Relaxed structures from a DFT study of interstitial H near the interface of SiO2 on Si0.75Ge0.25(001) strained to Si

They can include metastable forms and reference structures, such as a clean host or a free molecule. Learned potentials proposed many of the starting structures, and made any amorphous part.

A periodic cell (Ge20H7O69Si113, net moment 1 μB), relaxed in r2SCAN:
209
Lattice="10.8886 0 0 0 10.8886 0 0.5327 0.1803 30.2467" pbc="T T T"
O 2.933 8.196 0.033
O 8.356 2.734 0.258
Si 1.768 7.125 0.49
Si 4.418 4.108 0.612
Si 3.995 9.33 0.604
Si 1.276 1.248 0.692
Si 7.294 1.565 0.74
Si 9.137 9.044 0.708
Si 7.438 7.347 0.756
Si 9.462 3.812 0.853
H 10.793 6.495 1.522
Si 2.84 5.436 1.819
Si 0.065 8.056 1.887
Si 5.679 2.736 2.026
Si 8.296 5.517 1.997
Si 5.598 8.208 1.951
Si 2.808 10.88 1.95
Si 8.324 10.822 2.067
Si 0.072 2.615 2.157
Si 4.181 1.395 3.3
Si 1.495 4.108 3.286
Si 4.214 6.777 3.255
Si 1.459 9.477 3.316
Si 6.972 4.125 3.392
Si 6.851 9.575 3.407
Si 9.629 1.273 3.49
Si 9.586 6.841 3.453
Si 2.853 2.773 4.685
Ge 0.114 5.432 4.739
Ge 5.519 5.432 4.741
Si 2.87 8.153 4.655
Ge 5.483 0.036 4.773
Si 8.308 2.74 4.759
Si 8.229 8.222 4.781
Ge 0.113 10.784 4.808
Ge 1.502 1.383 6.117
Si 4.168 4.073 6.15
Ge 1.517 6.83 6.127
Si 4.142 9.502 6.131
Ge 6.917 1.41 6.163
Si 9.648 4.059 6.158
Ge 6.898 6.83 6.17
Si 9.595 9.492 6.208
Si 10.997 2.717 7.534
Si 5.535 2.758 7.539
Si 2.847 5.44 7.536
Si 8.29 5.425 7.513
Si 5.506 8.192 7.539
Si 10.991 8.154 7.53
Si 2.829 10.876 7.516
Si 8.273 10.897 7.55
Si 4.171 1.379 8.86
Si 9.62 1.379 8.914
Si 1.493 4.058 8.882
Si 6.933 4.084 8.894
Si 4.172 6.828 8.914
Si 9.636 6.788 8.875
Si 1.463 9.519 8.881
Si 6.898 9.532 8.89
Si 8.279 8.159 10.213
Si 2.866 2.735 10.261
Si 8.282 2.751 10.291
Ge 5.554 5.439 10.285
Ge 10.986 5.396 10.263
Si 2.825 8.201 10.276
Ge 5.506 10.908 10.263
Ge 10.977 10.863 10.288
Si 9.579 9.472 11.638
Ge 1.517 1.37 11.674
Ge 6.873 1.414 11.696
Si 4.201 4.066 11.687
Si 9.639 4.064 11.703
Ge 1.491 6.788 11.669
Ge 6.96 6.83 11.692
Si 4.148 9.566 11.679
Si 11.023 2.717 13.044
Si 10.917 8.101 13.003
Si 5.54 8.235 12.993
Si 8.206 10.822 12.98
Si 2.894 5.431 13.062
Si 8.318 5.432 13.094
Si 2.841 10.903 13.13
Si 5.52 2.781 13.156
Si 9.589 1.285 14.245
Si 1.403 9.427 14.309
Si 1.539 4.056 14.404
Si 4.252 6.884 14.366
Si 6.864 9.526 14.425
Si 6.96 4.133 14.499
Si 9.63 6.8 14.497
Si 4.169 1.418 14.556
Si 10.882 10.749 15.58
Si 8.359 2.649 15.697
Si 2.79 8.157 15.695
Ge 11.075 5.41 15.814
Ge 5.754 5.739 15.838
Si 8.258 8.22 15.801
Si 3.011 2.973 15.938
Ge 5.564 10.917 15.901
O 1.06 0.891 16.284
Si 10.062 3.614 16.978
Si 7.284 1.161 17.149
Si 4.193 4.602 17.078
Si 1.8 6.574 17.118
Si 3.942 9.611 17.091
Si 9.405 9.757 17.094
Si 0.798 2.003 17.434
O 2.305 2.622 17.439
Ge 6.926 7.179 17.494
O 3.013 5.604 17.647
O 8.355 10.905 17.648
H 3.011 10.535 17.797
O 5.003 3.978 18.347
H 9.634 3.98 18.34
O 1.094 7.22 18.434
O 9.981 8.971 18.417
O 6.789 2.011 18.451
Si 5.33 8.567 18.605
O 11.194 1.2 18.751
Si 6.307 3.411 19.105
O 7.536 4.478 19.14
O 9.582 6.422 19.185
Si 10.622 7.678 19.167
Si 8 6.03 19.374
O 5.93 9.859 19.447
O 4.752 7.536 19.755
Si 10.915 1.243 20.339
O 5.836 3.125 20.608
O 9.325 1.185 20.702
O 11.034 8.145 20.66
O 0.664 2.618 20.867
Si 5.635 10.419 20.945
O 4.642 0.8 21.002
O 7.738 6.33 20.963
O 0.698 10.788 20.967
O 3.248 2.98 21.234
Si 4.559 7.678 21.363
Si 4.705 2.353 21.46
O 1.582 4.982 21.614
Si 10.932 9.45 21.611
O 7.035 10.904 21.565
O 3.032 7.281 21.714
Si 8.591 0.268 21.831
Si 1.768 3.362 21.774
O 4.93 9.208 21.771
O 9.352 9.727 21.867
O 5.513 6.679 22.19
Si 7.009 6.113 22.4
Si 2.325 6.083 22.539
O 6.981 4.553 22.859
O 5.201 2.529 22.994
O 0.792 9.174 23.007
O 8.739 0.995 23.259
O 1.494 2.84 23.276
O 3.469 5.253 23.33
O 7.698 6.966 23.593
O 1.341 6.699 23.656
Si 6.197 3.504 23.825
H 1.946 3.249 24.022
Si 0.663 8.069 24.176
O 10.013 7.753 24.46
Si 8.09 1.217 24.714
O 7.199 2.567 24.678
O 5.33 4.367 24.886
Si 3.912 5.127 24.869
Si 8.585 7.218 24.922
O 7.196 10.798 25.114
O 2.732 4.22 25.526
O 4.044 6.583 25.546
O 1.346 8.615 25.517
O 9.316 1.441 25.743
O 8.74 5.812 25.73
O 7.962 8.363 25.894
O 5.447 8.838 25.933
Si 6.895 9.561 26.128
H 2.809 10.607 26.063
O 0.768 2.665 26.372
Si 4.55 7.672 26.636
Si 2.141 9.444 26.655
Si 2.04 3.553 26.825
Si 10.161 2.232 26.863
O 9.382 3.618 27.212
Si 8.993 5.198 27.208
O 3.259 8.418 27.268
O 3.146 2.611 27.528
O 5.305 4.172 27.63
O 6.953 10.201 27.621
O 5.415 6.847 27.743
O 1.63 4.744 27.822
O 1.103 9.965 27.787
O 5.411 1.476 27.947
O 10.213 6.048 27.892
O 7.625 5.376 28.045
O 10.344 1.184 28.094
Si 4.585 2.836 28.221
Si 6.04 5.46 28.312
Si 6.211 0.273 28.692
Si 0.608 5.56 28.766
Si 11.004 10.757 28.794
O 1.474 6.77 29.409
O 9.896 9.718 29.379
O 5.179 10.258 29.549
O 7.301 0.984 29.641
H 7.667 7.298 29.572
O 4.405 3.138 29.806
H 2.354 2.332 29.922
O 10.918 4.544 29.872
O 5.782 5.367 29.918
O 0.903 0.326 30.127

A periodic cell (Ge20H7O69Si113, net moment 1 μB), relaxed in r2SCAN:
209
Lattice="10.8886 0 0 0 10.8886 0 0.5327 0.1803 30.2467" pbc="T T T"
O 2.888 8.2 0.095
O 8.348 2.741 0.24
Si 1.938 6.924 0.423
Si 4.484 4.043 0.618
Si 3.985 9.338 0.632
Si 1.289 1.288 0.698
Si 9.076 9.13 0.693
Si 7.286 1.582 0.762
Si 7.441 7.379 0.758
Si 9.457 3.804 0.852
H 0.896 7.422 1.46
Si 2.926 5.325 1.831
Si 2.83 0.044 1.953
Si 8.316 5.537 1.974
Si 5.593 8.216 1.956
Si 5.719 2.741 2.062
Si 8.297 10.851 2.084
Si 0.052 2.607 2.169
Si 10.688 8.446 2.214
Si 4.213 1.407 3.321
Si 1.502 4.075 3.296
Si 4.213 6.784 3.252
Si 7 4.161 3.401
Si 1.477 9.604 3.375
Si 6.861 9.565 3.416
Si 9.612 1.284 3.515
Si 9.617 6.809 3.455
Si 2.857 8.165 4.641
Si 2.877 2.775 4.697
Ge 0.137 5.408 4.749
Ge 5.529 5.454 4.747
Si 8.308 2.765 4.774
Si 8.254 8.201 4.758
Ge 5.496 10.914 4.785
Ge 0.117 10.851 4.867
Ge 1.522 6.836 6.127
Si 4.138 9.502 6.132
Ge 1.517 1.427 6.162
Ge 6.923 1.417 6.17
Si 4.183 4.087 6.153
Si 9.656 4.063 6.18
Ge 6.91 6.852 6.182
Si 9.602 9.488 6.201
Si 5.54 2.763 7.544
Si 8.293 5.433 7.521
Si 2.857 5.452 7.538
Si 5.506 8.203 7.545
Si 10.993 8.158 7.532
Si 2.835 10.881 7.526
Si 8.28 10.896 7.548
Si 11.003 2.742 7.569
Si 4.178 1.385 8.867
Si 9.627 1.377 8.919
Si 1.504 4.081 8.899
Si 6.941 4.087 8.898
Si 4.18 6.835 8.92
Si 9.641 6.795 8.881
Si 1.468 9.521 8.885
Si 6.901 9.541 8.894
Si 8.282 8.167 10.217
Si 2.873 2.742 10.268
Si 8.288 2.751 10.295
Ge 5.561 5.442 10.289
Ge 10.993 5.412 10.276
Si 2.832 8.206 10.283
Ge 5.514 10.917 10.272
Ge 10.983 10.863 10.295
Si 9.583 9.476 11.646
Ge 1.523 1.375 11.678
Ge 6.881 1.421 11.706
Si 4.209 4.07 11.694
Si 9.646 4.068 11.706
Ge 1.499 6.8 11.682
Ge 6.966 6.835 11.696
Si 4.155 9.572 11.684
Si 11.03 2.721 13.049
Si 10.922 8.108 13.012
Si 5.547 8.239 12.997
Si 8.213 10.827 12.987
Si 2.901 5.436 13.068
Si 8.324 5.435 13.097
Si 2.848 10.909 13.135
Si 5.526 2.786 13.164
Si 9.597 1.29 14.251
Si 1.409 9.434 14.315
Si 1.546 4.06 14.409
Si 4.261 6.888 14.371
Si 6.87 9.53 14.43
Si 6.968 4.137 14.504
Si 9.636 6.803 14.501
Si 4.175 1.422 14.562
Si 10.889 10.755 15.587
Si 8.366 2.653 15.702
Si 2.798 8.162 15.698
Ge 11.082 5.414 15.818
Ge 5.762 5.743 15.843
Si 8.265 8.224 15.805
Si 3.018 2.977 15.945
Ge 5.57 10.919 15.908
O 1.068 0.895 16.292
Si 10.069 3.619 16.983
Si 4.201 4.605 17.084
Si 1.809 6.578 17.119
Si 3.948 9.612 17.098
Si 9.412 9.761 17.099
Si 7.291 1.164 17.153
Si 0.804 2.009 17.44
O 2.311 2.628 17.447
Ge 6.934 7.184 17.498
O 3.021 5.609 17.651
O 8.361 10.909 17.654
H 3.018 10.536 17.806
H 9.643 3.982 18.346
O 5.01 3.983 18.354
O 1.103 7.226 18.435
O 9.988 8.975 18.424
O 6.795 2.014 18.456
Si 5.337 8.567 18.61
O 11.198 1.207 18.757
Si 6.315 3.415 19.109
O 7.544 4.482 19.144
O 9.592 6.423 19.185
Si 10.631 7.68 19.168
Si 8.009 6.034 19.373
O 5.936 9.86 19.453
O 4.765 7.533 19.762
Si 10.924 1.242 20.345
O 5.848 3.127 20.614
O 9.336 1.184 20.716
O 11.046 8.141 20.662
O 0.674 2.615 20.879
O 4.657 0.8 21.016
O 7.751 6.337 20.963
Si 5.646 10.416 20.952
O 0.71 10.786 20.966
O 3.262 2.979 21.24
Si 4.573 7.675 21.37
Si 4.72 2.355 21.467
O 1.596 4.979 21.62
Si 10.947 9.447 21.611
O 7.047 10.895 21.572
O 3.047 7.277 21.722
Si 8.602 0.259 21.84
Si 1.782 3.358 21.78
O 4.94 9.205 21.779
O 9.368 9.721 21.873
O 5.529 6.677 22.199
Si 7.028 6.117 22.401
Si 2.338 6.08 22.545
O 7.008 4.556 22.861
O 5.217 2.538 23
O 0.814 9.173 23.005
O 8.743 0.976 23.273
O 1.511 2.837 23.284
O 3.482 5.251 23.338
O 7.72 6.973 23.591
O 1.35 6.695 23.659
Si 6.221 3.508 23.827
H 1.973 3.24 24.026
Si 0.684 8.072 24.176
O 10.033 7.771 24.47
Si 8.099 1.21 24.727
O 7.216 2.567 24.682
O 5.362 4.381 24.887
Si 3.936 5.127 24.872
Si 8.604 7.226 24.921
O 7.202 10.8 25.149
O 2.771 4.206 25.535
O 1.381 8.614 25.512
O 4.058 6.581 25.554
O 9.332 1.436 25.748
O 8.766 5.816 25.722
O 7.977 8.36 25.903
O 5.463 8.828 25.964
H 2.865 10.59 26.065
Si 6.91 9.554 26.156
O 0.791 2.662 26.352
Si 4.562 7.659 26.654
Si 2.171 9.441 26.654
Si 2.063 3.537 26.823
Si 10.185 2.236 26.853
O 9.407 3.623 27.199
Si 9.007 5.198 27.198
O 3.268 8.401 27.29
O 3.155 2.594 27.544
O 5.321 4.143 27.632
O 6.973 10.177 27.658
O 1.639 4.73 27.816
O 5.407 6.82 27.768
O 1.126 9.98 27.768
O 5.419 1.438 27.928
O 10.223 6.043 27.898
O 7.635 5.371 28.027
O 10.379 1.208 28.096
Si 4.607 2.803 28.221
Si 6.054 5.433 28.315
Si 6.207 0.25 28.712
Si 0.61 5.529 28.761
Si 11.045 10.78 28.786
O 1.478 6.734 29.428
O 9.929 9.753 29.369
O 5.154 10.232 29.548
H 7.669 7.31 29.577
O 7.265 0.979 29.682
O 4.46 3.08 29.812
O 10.936 4.529 29.883
O 5.815 5.325 29.922
H 2.346 2.419 29.958
O 0.968 0.347 30.102

A periodic cell (Ge20H7O69Si113, charge -1), relaxed in r2SCAN:
209
Lattice="10.8886 0 0 0 10.8886 0 0.5327 0.1803 30.2467" pbc="T T T"
O 2.802 8.228 0.143
O 8.3 2.723 0.269
H 1.638 4.306 0.464
Si 1.628 7.129 0.544
Si 4.422 4.063 0.618
Si 3.943 9.319 0.645
Si 1.299 1.278 0.716
Si 7.232 1.578 0.794
Si 9.408 3.813 0.834
Si 7.433 7.392 0.806
Si 9.138 9.111 0.778
Si 2.499 5.126 1.444
Si 2.838 0.047 1.989
Si 8.312 5.539 2.008
Si 0.109 8.225 1.982
Si 5.544 8.181 1.995
Si 5.693 2.793 2.103
Si 8.278 10.855 2.112
Si 0.04 2.625 2.153
Si 4.101 6.694 3.188
Si 4.218 1.419 3.347
Si 1.493 4.068 3.317
Si 6.992 4.185 3.446
Si 9.711 6.827 3.391
Si 1.49 9.562 3.367
Si 6.837 9.553 3.409
Si 9.612 1.3 3.5
Si 2.923 8.17 4.635
Si 2.885 2.794 4.719
Ge 5.508 5.517 4.735
Si 8.297 8.207 4.72
Ge 5.512 0.032 4.803
Si 8.325 2.778 4.788
Ge 0.165 5.433 4.763
Ge 0.131 10.851 4.834
Ge 1.562 6.868 6.124
Ge 1.529 1.419 6.154
Ge 6.941 1.427 6.179
Si 4.212 4.112 6.156
Si 9.681 4.083 6.184
Ge 6.953 6.85 6.158
Si 4.149 9.514 6.15
Si 9.62 9.502 6.188
Si 2.876 5.466 7.542
Si 8.32 5.45 7.53
Si 5.553 8.214 7.533
Si 11.018 8.174 7.527
Si 2.854 10.898 7.54
Si 0.139 2.746 7.565
Si 5.558 2.781 7.55
Si 8.301 10.904 7.551
Si 4.194 1.406 8.877
Si 9.647 1.389 8.922
Si 1.526 4.091 8.901
Si 6.962 4.101 8.904
Si 4.213 6.848 8.913
Si 9.667 6.812 8.886
Si 1.486 9.534 8.891
Si 6.924 9.553 8.901
Si 8.305 8.179 10.225
Si 2.892 2.761 10.279
Si 8.308 2.763 10.299
Ge 11.014 5.423 10.279
Ge 5.58 5.454 10.294
Si 2.857 8.217 10.279
Ge 5.531 10.929 10.274
Ge 11.002 10.876 10.301
Ge 1.541 1.388 11.685
Ge 6.898 1.431 11.711
Si 4.227 4.087 11.703
Si 9.665 4.081 11.711
Ge 1.523 6.808 11.683
Ge 6.984 6.846 11.701
Si 9.603 9.489 11.653
Si 4.172 9.584 11.688
Si 10.942 8.118 13.017
Si 5.562 8.25 13.003
Si 8.232 10.838 12.997
Si 11.046 2.733 13.056
Si 2.919 5.447 13.08
Si 8.341 5.445 13.104
Si 2.864 10.919 13.141
Si 5.542 2.796 13.171
Si 9.615 1.302 14.264
Si 1.423 9.447 14.324
Si 1.561 4.069 14.419
Si 4.274 6.902 14.382
Si 6.885 9.54 14.436
Si 6.983 4.147 14.512
Si 9.651 6.812 14.508
Si 4.187 1.434 14.57
Si 10.9 10.762 15.6
Si 8.379 2.663 15.715
Si 2.808 8.174 15.71
Ge 11.094 5.422 15.828
Si 8.272 8.228 15.815
Ge 5.771 5.749 15.851
Ge 5.584 10.93 15.912
Si 3.026 2.984 15.958
O 1.075 0.889 16.33
Si 10.082 3.627 16.996
Si 4.209 4.613 17.091
Si 1.818 6.587 17.129
Si 3.961 9.628 17.102
Si 9.418 9.763 17.106
Si 7.302 1.17 17.161
Si 0.813 2.015 17.465
O 2.32 2.634 17.463
Ge 6.936 7.187 17.509
O 3.031 5.619 17.663
O 8.372 10.915 17.666
H 3.036 10.55 17.819
O 5.014 3.988 18.364
H 9.656 3.993 18.36
O 1.108 7.227 18.449
O 9.995 8.978 18.433
O 6.799 2.015 18.467
Si 5.336 8.572 18.617
O 11.209 1.227 18.793
Si 6.316 3.414 19.119
O 7.546 4.48 19.156
O 9.591 6.425 19.193
Si 10.632 7.68 19.177
Si 8.009 6.035 19.382
O 5.94 9.855 19.473
O 4.733 7.545 19.759
Si 10.923 1.238 20.379
O 5.844 3.123 20.622
O 9.332 1.178 20.741
O 11.04 8.135 20.676
O 0.673 2.599 20.939
O 4.654 0.795 21.032
O 7.749 6.333 20.972
Si 5.641 10.409 20.971
O 0.702 10.773 20.989
O 3.261 2.972 21.269
Si 4.551 7.669 21.369
Si 4.723 2.351 21.486
Si 10.934 9.435 21.632
O 7.039 10.89 21.595
O 1.588 4.966 21.655
O 3.029 7.269 21.735
Si 1.786 3.349 21.828
O 4.929 9.195 21.789
Si 8.595 0.252 21.864
O 9.353 9.71 21.882
O 5.507 6.654 22.174
Si 7.01 6.117 22.405
Si 2.33 6.074 22.574
O 6.999 4.561 22.881
O 5.231 2.529 23.014
O 0.787 9.158 23.03
O 8.74 0.962 23.297
O 1.532 2.831 23.334
O 3.474 5.247 23.365
O 7.676 7.004 23.583
O 1.341 6.69 23.682
Si 6.221 3.508 23.852
H 1.965 3.255 24.084
Si 0.653 8.055 24.204
O 10.002 7.73 24.47
O 7.226 2.57 24.697
Si 8.107 1.21 24.759
O 5.344 4.369 24.904
Si 3.925 5.132 24.906
Si 8.561 7.215 24.924
O 7.203 10.807 25.184
O 1.334 8.603 25.54
O 2.749 4.24 25.583
O 4.065 6.598 25.553
O 8.672 5.786 25.689
O 9.355 1.435 25.758
O 7.959 8.359 25.907
O 5.446 8.845 25.993
H 2.809 10.582 26.086
Si 6.9 9.557 26.189
O 0.776 2.712 26.429
Si 4.547 7.667 26.678
Si 2.126 9.43 26.686
Si 10.169 2.246 26.894
Si 2.051 3.592 26.898
O 9.341 3.613 27.191
Si 8.972 5.197 27.176
O 3.239 8.396 27.297
O 3.152 2.635 27.584
O 5.332 4.14 27.636
O 6.972 10.165 27.692
O 10.218 6.063 27.767
O 5.392 6.82 27.776
O 1.072 9.966 27.788
O 5.403 1.407 27.884
O 1.641 4.795 27.881
O 7.626 5.398 28.04
O 10.352 1.204 28.127
Si 4.629 2.789 28.226
Si 6.045 5.436 28.335
Si 6.164 0.235 28.729
Si 0.542 5.602 28.76
Si 11.016 10.775 28.829
O 1.276 6.87 29.443
O 9.901 9.765 29.437
O 5.102 10.209 29.539
H 7.704 7.322 29.614
O 7.191 0.982 29.717
O 4.571 3.006 29.822
O 10.722 4.579 29.779
O 5.803 5.327 29.933
H 2.397 2.355 29.954
O 0.976 0.334 30.12

A periodic cell (Ge20H7O69Si113, charge -1), relaxed in r2SCAN:
209
Lattice="10.8886 0 0 0 10.8886 0 0.5327 0.1803 30.2467" pbc="T T T"
O 2.808 8.25 0.1
O 8.352 2.735 0.238
Si 1.647 7.129 0.505
Si 3.941 9.333 0.624
Si 1.29 1.29 0.713
Si 4.305 4.147 0.675
Si 7.259 1.601 0.755
Si 9.458 3.81 0.84
Si 7.464 7.395 0.755
Si 9.164 9.113 0.763
Si 2.697 5.568 1.944
Si 5.595 8.211 1.937
Si 2.836 0.049 1.971
Si 5.685 2.791 2.032
Si 8.323 5.538 1.973
Si 0.128 8.17 1.956
Si 8.287 10.869 2.074
Si 0.055 2.616 2.176
H 1.727 6.754 2.861
Si 4.242 1.407 3.314
Si 1.506 4.06 3.332
Si 4.265 6.772 3.267
Si 1.479 9.543 3.324
Si 7.02 4.137 3.389
Si 9.713 6.812 3.372
Si 6.861 9.566 3.396
Si 9.616 1.28 3.506
Si 2.878 8.149 4.611
Si 2.893 2.752 4.698
Ge 5.587 5.448 4.74
Si 8.306 8.195 4.694
Si 8.323 2.755 4.774
Ge 0.14 5.402 4.754
Ge 0.145 10.829 4.815
Ge 5.509 10.903 4.786
Ge 1.537 1.393 6.145
Si 4.211 4.085 6.135
Ge 1.547 6.83 6.104
Si 4.146 9.483 6.127
Ge 6.937 1.407 6.163
Si 9.668 4.061 6.181
Ge 6.972 6.848 6.151
Si 9.629 9.485 6.17
Si 0.14 2.725 7.55
Si 5.558 2.76 7.537
Si 2.882 5.45 7.521
Si 8.319 5.432 7.526
Si 0.133 8.153 7.512
Si 5.553 8.198 7.518
Si 2.859 10.868 7.525
Si 8.307 10.886 7.531
Si 4.196 1.382 8.861
Si 9.65 1.368 8.907
Si 1.53 4.07 8.881
Si 6.957 4.084 8.894
Si 4.215 6.83 8.898
Si 9.672 6.794 8.874
Si 1.489 9.511 8.878
Si 6.931 9.533 8.882
Si 8.309 8.162 10.211
Si 2.894 2.74 10.262
Si 8.311 2.746 10.283
Ge 5.579 5.438 10.284
Ge 11.021 5.404 10.264
Si 2.86 8.198 10.268
Ge 5.538 10.91 10.258
Ge 11.005 10.856 10.287
Si 9.606 9.471 11.641
Ge 1.543 1.37 11.67
Ge 6.902 1.414 11.696
Si 4.227 4.067 11.69
Si 9.668 4.064 11.695
Ge 1.526 6.791 11.672
Ge 6.987 6.831 11.688
Si 4.176 9.567 11.673
Si 11.049 2.717 13.042
Si 10.945 8.101 13.004
Si 5.565 8.235 12.99
Si 8.234 10.822 12.983
Si 2.92 5.429 13.067
Si 8.344 5.43 13.089
Si 2.868 10.903 13.127
Si 5.546 2.781 13.157
Si 9.617 1.287 14.247
Si 1.427 9.431 14.31
Si 1.562 4.054 14.407
Si 4.276 6.887 14.368
Si 6.887 9.525 14.424
Si 6.987 4.133 14.498
Si 9.654 6.797 14.496
Si 4.191 1.419 14.556
Si 10.903 10.748 15.584
Si 8.383 2.648 15.698
Si 2.81 8.157 15.697
Ge 11.096 5.407 15.818
Ge 5.776 5.737 15.838
Si 8.275 8.214 15.803
Si 3.03 2.97 15.944
Ge 5.587 10.917 15.9
O 1.078 0.879 16.31
Si 10.083 3.612 16.984
Si 7.306 1.16 17.148
Si 4.213 4.6 17.078
Si 1.82 6.573 17.12
Si 3.962 9.613 17.088
Si 9.422 9.752 17.091
Si 0.817 2 17.449
O 2.324 2.62 17.449
Ge 6.939 7.178 17.5
O 3.034 5.604 17.651
O 8.376 10.903 17.652
H 3.036 10.536 17.801
H 9.651 3.977 18.346
O 5.022 3.979 18.35
O 1.111 7.213 18.441
O 10 8.968 18.417
O 6.811 2.01 18.453
Si 5.339 8.566 18.606
O 11.217 1.206 18.775
Si 6.324 3.408 19.108
O 7.551 4.477 19.156
O 9.594 6.418 19.19
Si 10.636 7.673 19.168
Si 8.011 6.033 19.381
O 5.938 9.855 19.457
O 4.744 7.54 19.754
Si 10.922 1.237 20.359
O 5.848 3.113 20.608
O 9.329 1.182 20.713
O 11.042 8.138 20.664
O 0.668 2.608 20.902
O 4.64 0.796 21.01
O 7.752 6.338 20.971
Si 5.635 10.415 20.952
O 0.695 10.778 20.989
O 3.257 2.981 21.229
Si 4.555 7.675 21.362
Si 4.713 2.352 21.463
O 1.589 4.974 21.63
Si 10.92 9.436 21.621
O 7.03 10.91 21.573
O 3.031 7.276 21.723
Si 8.589 0.26 21.837
Si 1.783 3.355 21.793
O 4.929 9.203 21.776
O 9.336 9.712 21.852
O 5.513 6.67 22.177
Si 7.011 6.118 22.404
Si 2.33 6.078 22.555
O 6.988 4.557 22.858
O 5.205 2.536 22.996
O 0.753 9.156 23.028
O 8.744 0.971 23.27
O 1.532 2.828 23.295
O 3.475 5.253 23.345
O 7.679 6.98 23.6
O 1.336 6.69 23.662
Si 6.205 3.509 23.829
H 1.977 3.24 24.044
Si 0.642 8.046 24.198
O 10.002 7.699 24.491
Si 8.089 1.208 24.724
O 7.211 2.568 24.666
O 5.343 4.373 24.89
Si 3.917 5.122 24.889
Si 8.551 7.213 24.948
O 7.177 10.803 25.122
O 2.746 4.196 25.532
O 1.332 8.599 25.528
O 4.035 6.581 25.557
O 9.315 1.427 25.749
O 8.648 5.804 25.753
O 7.953 8.383 25.901
O 5.435 8.837 25.937
H 2.8 10.592 26.04
Si 6.874 9.572 26.149
O 0.742 2.692 26.368
Si 4.539 7.673 26.651
Si 2.128 9.444 26.658
Si 2.017 3.568 26.839
Si 10.145 2.237 26.872
O 9.331 3.606 27.203
Si 8.923 5.18 27.23
O 3.246 8.421 27.274
O 3.094 2.625 27.577
O 5.24 4.182 27.647
O 6.923 10.22 27.635
O 1.59 4.796 27.778
O 5.404 6.854 27.752
O 1.085 9.985 27.767
O 10.144 6.035 27.89
O 5.36 1.471 27.951
O 10.345 1.203 28.105
O 7.568 5.337 28.085
Si 4.547 2.837 28.262
Si 5.981 5.456 28.357
Si 6.161 0.276 28.717
Si 0.561 5.579 28.75
Si 11.02 10.781 28.808
O 1.376 6.822 29.375
O 9.918 9.759 29.413
O 5.129 10.232 29.542
H 7.702 7.321 29.571
O 7.237 0.999 29.67
O 4.415 3.117 29.842
O 10.924 4.535 29.857
O 5.688 5.394 29.947
H 2.332 2.426 29.974
O 0.974 0.359 30.097
